Relaxed surfaces of CaCu3O4 (Pm-3n)

Miller indices refer to the conventional cell with roughly a = 5.5 Å. A slab's termination, or an adsorbate's site, needn't be the most stable one. Unless it was free, the lattice is the bulk crystal's, which may come from another functional.

A (211) slab (12 Ca, 36 Cu and 48 O atoms, net moment 4 μB), relaxed in r2SCAN:
96
Lattice="7.8307 0 0 0 9.6026 0 0 0 28.6417" pbc="T T F"
O 2.063 7.256 7.729
O 5.788 2.445 7.754
Cu 4.879 3.909 8.309
Cu 2.981 8.71 8.285
O 3.871 0.733 8.616
Cu 5.777 0.8 8.637
Ca 7.781 3.185 8.632
O 3.987 5.532 8.622
Cu 2.069 5.611 8.63
Ca 0.068 7.978 8.62
O 0.163 5.593 8.748
O 7.676 0.782 8.753
Cu 3.046 2.35 9.182
Cu 4.802 7.157 9.162
O 2.049 3.905 9.57
O 5.792 8.715 9.58
O 5.98 4.064 9.905
O 1.879 8.855 9.886
Cu 0.916 0.814 10.384
Cu 6.929 5.641 10.371
Ca 3.906 0.006 10.944
O 0.03 2.428 10.9
Ca 3.925 4.831 10.939
O 7.798 7.266 10.897
O 3.992 2.425 11.005
Cu 5.911 2.418 10.976
Cu 1.914 7.228 10.985
O 3.824 7.219 11.058
Cu 0.978 4.002 11.437
Cu 6.827 8.82 11.422
O 5.878 0.781 12.034
O 1.915 5.576 12.01
O 5.892 5.65 12.048
O 1.971 0.854 12.063
Cu 2.986 2.441 12.65
Cu 4.872 7.22 12.672
O 7.82 8.827 13.145
Ca 0.011 1.626 13.183
O 0.015 4.012 13.191
Cu 5.883 4.043 13.182
O 3.919 4.082 13.212
Ca 7.818 6.426 13.188
Cu 1.947 8.846 13.189
O 3.912 8.841 13.222
Cu 2.921 5.654 13.742
Cu 4.878 0.829 13.763
O 1.981 2.432 14.329
O 5.858 2.426 14.286
O 1.934 7.243 14.313
O 5.888 7.248 14.356
Cu 0.995 4.02 14.9
Cu 6.868 8.846 14.879
O 0.003 0.833 15.419
O 7.827 5.593 15.43
Cu 1.968 0.828 15.453
O 3.926 0.848 15.497
Ca 3.928 3.249 15.454
Cu 5.863 5.631 15.46
O 3.901 5.662 15.451
Ca 3.905 8.049 15.458
Cu 6.874 2.454 15.969
Cu 0.93 7.233 15.992
O 5.854 4.025 16.594
O 2 4.098 16.631
O 1.944 8.82 16.578
O 5.868 8.893 16.608
Cu 4.919 0.854 17.22
Cu 2.937 5.672 17.205
O 0.091 2.455 17.583
O 7.754 7.249 17.637
Ca 0.009 0.065 17.698
Cu 2.001 2.446 17.657
O 3.948 2.408 17.745
Ca 7.821 4.843 17.703
O 3.885 7.246 17.742
Cu 5.835 7.256 17.666
Cu 4.817 4.033 18.271
Cu 3 8.86 18.258
O 5.766 5.61 18.737
O 2.036 0.819 18.756
O 5.954 0.96 19.061
O 1.866 5.769 19.071
Cu 6.944 2.517 19.48
Cu 0.869 7.325 19.459
O 3.753 4.082 19.894
O 4.07 8.892 19.889
Ca 3.847 1.696 20.022
Cu 1.847 4.063 20.012
O 7.759 4.142 20.02
Ca 3.965 6.49 20.01
O 0.044 8.941 20.026
Cu 5.969 8.874 20.005
Cu 6.867 5.765 20.333
Cu 0.934 0.964 20.357
O 1.852 2.418 20.913
O 5.958 7.229 20.888

A (211) slab (12 Ca, 36 Cu and 48 O atoms, net moment 2 μB), relaxed in r2SCAN with the first 34 atoms held:
96
Lattice="7.8307 0 0 0 9.6026 0 0 0 28.0907" pbc="T T F"
Cu 0.987 0.8 11.516
O 3.914 2.434 12.042
Ca 3.915 0.024 12.067
O 0.001 2.398 12.068
Cu 5.873 2.425 12.067
Ca 3.915 4.825 12.067
Cu 1.958 7.226 12.067
O 3.917 7.216 12.091
O 7.83 7.252 12.066
Cu 0.951 4.02 12.638
Cu 6.844 8.851 12.617
O 1.98 0.837 13.211
O 5.851 0.836 13.212
O 1.936 5.62 13.189
O 5.895 5.622 13.187
Cu 2.964 2.437 13.762
Cu 4.903 7.209 13.782
Ca 0 1.632 14.333
Cu 5.873 4.033 14.333
O 3.914 4.059 14.332
Ca 0 6.434 14.333
Cu 1.958 8.834 14.333
O 3.917 8.808 14.334
O 7.83 8.844 14.308
O 0.001 4.023 14.357
Cu 4.867 0.827 14.904
Cu 2.928 5.658 14.884
O 1.98 2.429 15.454
O 5.851 2.427 15.455
O 1.936 7.245 15.478
O 5.895 7.247 15.477
Cu 0.987 4.017 16.048
Cu 6.879 8.847 16.028
O 3.914 5.651 16.575
O 0.193 4.29 7.517
O 4.024 8.881 7.525
O 7.625 9.063 7.497
Ca 3.987 1.684 7.616
O 3.804 4.066 7.559
Ca 3.837 6.47 7.622
Cu 1.963 4.004 7.67
Cu 5.862 8.779 7.656
Cu 7.091 5.674 8.141
Cu 0.707 0.847 8.157
O 1.909 2.24 8.536
O 5.879 7.048 8.567
O 5.788 2.381 8.747
O 2.084 7.194 8.783
Cu 4.865 3.987 9.25
Cu 2.989 8.817 9.223
Ca 7.761 3.222 9.709
Ca 0.075 8.016 9.713
O 3.867 0.835 9.806
Cu 5.827 0.812 9.835
O 3.961 5.592 9.816
O 7.775 0.821 9.917
O 0.053 5.647 9.89
Cu 2.008 5.616 9.856
Cu 2.892 2.401 10.352
Cu 4.903 7.177 10.373
O 1.932 3.985 10.92
O 1.965 8.833 10.927
O 5.857 8.779 10.893
O 5.904 4.047 10.95
Cu 6.89 5.634 11.529
O 3.903 0.841 16.636
Cu 1.944 0.854 16.592
O 7.819 0.874 16.624
Ca 3.912 3.24 16.59
O 0.014 5.624 16.622
Cu 5.886 5.649 16.576
Ca 3.918 8.039 16.581
Cu 6.886 2.482 17.126
Cu 0.914 7.254 17.136
O 5.925 4.041 17.642
O 1.873 8.819 17.615
O 1.979 4.034 17.736
O 5.87 8.833 17.727
Cu 3.01 5.641 18.341
Cu 4.841 0.834 18.359
O 3.894 7.371 18.848
Ca 7.811 0.095 18.899
O 0.05 2.523 18.922
Cu 2.048 2.467 18.921
O 3.967 2.566 18.883
Ca 0.039 4.894 18.905
Cu 5.792 7.275 18.896
O 7.756 7.323 18.908
Cu 4.879 4.176 19.282
Cu 2.936 8.949 19.258
O 2.003 0.79 19.803
O 5.834 5.617 19.802
O 5.791 0.667 19.953
O 2.1 5.458 19.955
Cu 1.407 7.11 20.045
Cu 6.396 2.344 20.051

A (111) slab (16 Ca, 48 Cu and 64 O atoms, net moment 0.3 μB), relaxed in r2SCAN:
128
Lattice="7.8307 0 0 0 13.597 0 0 0 27.8234" pbc="T T F"
Ca 7.828 0.048 7.658
O 5.834 0.925 8.265
O 1.781 1.305 8.292
O 7.79 4.59 8.273
O 3.918 11.303 8.263
O 0.21 11.47 8.294
Cu 0.958 2.982 8.434
O 4.078 4.512 8.435
O 1.786 7.82 8.413
O 5.818 8.128 8.445
Cu 2.053 11.287 8.443
Cu 4.797 12.974 8.424
Cu 5.893 4.532 8.489
Cu 0.862 6.266 8.469
Cu 4.897 9.675 8.505
Ca 3.902 2.263 9
Ca 0.002 9.122 9.026
Cu 2.907 8.427 9.844
Cu 1.921 0.083 9.92
O 7.828 0.055 9.94
Cu 6.825 1.675 9.891
Cu 3.039 5.165 9.876
Cu 5.778 6.868 9.867
Cu 6.928 11.963 9.92
O 3.827 0.064 10.007
O 5.876 3.313 9.997
O 2.065 3.52 9.968
O 3.903 6.826 9.962
O 7.698 6.843 10.018
O 1.962 10.14 10.003
O 5.959 10.335 9.989
Ca 7.827 4.562 10.741
Ca 3.91 11.36 10.756
O 0.032 2.301 11.491
Cu 1.979 2.323 11.525
O 3.915 2.278 11.522
Cu 4.864 3.972 11.53
O 1.978 5.708 11.462
O 5.825 5.665 11.48
Cu 0.969 7.397 11.527
O 0.003 9.084 11.52
O 3.944 9.084 11.464
Cu 5.889 9.101 11.517
Cu 0.956 10.774 11.538
O 1.918 12.467 11.514
O 5.88 12.524 11.515
Cu 4.877 0.606 11.552
Ca 0.004 0.047 12.332
Ca 3.914 6.83 12.318
O 1.942 1.179 13.134
O 5.895 1.195 13.122
Cu 6.885 2.88 13.104
O 0 4.6 13.092
Cu 1.96 4.578 13.098
O 3.91 4.57 13.145
Cu 6.837 6.277 13.076
O 1.985 7.974 13.118
O 5.857 7.966 13.119
Cu 2.97 9.658 13.091
O 3.914 11.383 13.101
Cu 5.871 11.374 13.113
O 7.821 11.37 13.139
Cu 2.922 13.078 13.097
Ca 3.913 2.313 13.917
Ca 0.002 9.097 13.906
O 0.001 0.027 14.722
O 3.925 0.04 14.685
Cu 5.875 0.036 14.711
Cu 0.945 1.752 14.732
O 1.931 3.435 14.706
O 5.89 3.443 14.704
Cu 4.909 5.133 14.748
O 0.006 6.839 14.678
Cu 1.955 6.832 14.725
O 3.915 6.81 14.732
Cu 4.861 8.53 14.719
O 1.973 10.231 14.689
O 5.851 10.215 14.701
Cu 0.994 11.929 14.727
Ca 0.001 4.58 15.505
Ca 3.912 11.363 15.491
Cu 2.959 0.635 16.286
O 3.913 2.326 16.303
Cu 5.857 2.309 16.306
Cu 2.946 4.012 16.296
O 5.921 5.745 16.343
Cu 6.882 7.438 16.294
O 0 9.132 16.301
Cu 1.937 9.087 16.298
O 3.883 9.109 16.333
Cu 6.869 10.804 16.272
O 1.997 12.54 16.309
O 5.866 12.483 16.308
O 7.802 2.325 16.36
O 1.937 5.701 16.361
Ca 0.005 0.049 17.067
Ca 3.919 6.847 17.083
O 5.787 1.075 17.834
O 1.953 1.27 17.82
O 4.048 4.566 17.805
O 5.87 8.097 17.826
O 0.088 11.345 17.817
O 0.012 4.583 17.861
Cu 0.876 6.245 17.947
O 1.851 7.89 17.855
Cu 4.921 9.735 17.933
Cu 1.995 11.326 17.903
O 3.918 11.355 17.883
Cu 4.818 13.043 17.904
Cu 1.008 2.983 17.979
Cu 5.968 4.542 17.956
Ca 3.914 2.287 18.798
Ca 0.014 9.147 18.823
Cu 6.849 1.735 19.318
Cu 5.853 6.877 19.335
Cu 1.862 0.123 19.381
O 5.928 3.282 19.378
O 2.129 3.589 19.411
Cu 3.054 5.143 19.355
O 7.668 6.898 19.388
Cu 2.958 8.428 19.389
Cu 6.949 12.033 19.4
O 2.134 10.105 19.531
O 3.705 13.537 19.53
O 7.828 0.107 19.56
O 3.956 6.82 19.551
O 5.912 10.484 19.559
Ca 3.918 11.362 20.166

A (110) slab (8 Ca, 24 Cu and 32 O atoms, net moment 0.2 μB), relaxed in r2SCAN:
64
Lattice="5.5578 0 0 0 7.8307 0 0 0 30.7254" pbc="T T F"
O 1.537 3.767 7.632
O 1.222 0.157 7.67
Cu 1.37 1.964 7.796
Cu 2.688 4.879 8.47
Cu 0.104 6.844 8.515
O 4.17 5.857 9.179
Ca 2.788 0.039 9.437
Ca 0.005 3.886 9.465
O 4.167 1.975 9.589
O 1.423 5.846 9.56
O 1.408 1.977 9.712
Cu 5.524 0.974 10.5
Cu 2.82 2.972 10.532
Cu 4.165 5.872 11.409
O 1.372 7.802 11.44
O 4.152 7.773 11.409
O 1.396 3.938 11.488
O 4.214 3.974 11.454
Cu 1.394 5.877 11.485
Cu 2.773 0.938 12.411
Cu 0.017 2.946 12.448
O 1.408 1.935 13.405
O 4.161 1.939 13.379
Ca 2.791 3.917 13.41
O 1.404 5.894 13.435
O 4.152 5.898 13.415
Ca 5.552 7.83 13.408
Cu 0 4.901 14.364
Cu 2.78 6.882 14.399
O 1.38 3.908 15.345
O 4.185 3.909 15.34
O 1.373 0.007 15.386
O 4.178 0.007 15.381
Cu 1.39 1.958 15.37
Cu 4.168 1.958 15.355
Cu 2.777 4.864 16.326
Cu 0 6.845 16.361
O 1.397 1.976 17.346
O 4.15 1.981 17.321
Ca 0.006 3.916 17.318
O 1.406 5.848 17.311
O 4.154 5.852 17.29
Ca 2.767 7.829 17.316
Cu 5.541 0.97 18.277
Cu 2.785 2.978 18.314
Cu 4.164 5.869 19.24
O 4.162 7.808 19.237
O 4.185 3.944 19.286
O 1.406 3.973 19.317
Cu 1.393 5.874 19.316
O 1.344 7.772 19.271
Cu 2.737 0.944 20.193
Cu 0.034 2.942 20.225
O 4.15 1.939 21.013
O 1.391 1.94 21.136
O 4.135 5.9 21.165
Ca 5.553 0.029 21.26
Ca 2.77 3.877 21.289
O 1.388 5.889 21.547
Cu 5.454 4.902 22.211
Cu 2.87 6.867 22.255
Cu 4.188 1.951 22.93
O 4.02 0.148 23.094
O 4.336 3.758 23.056
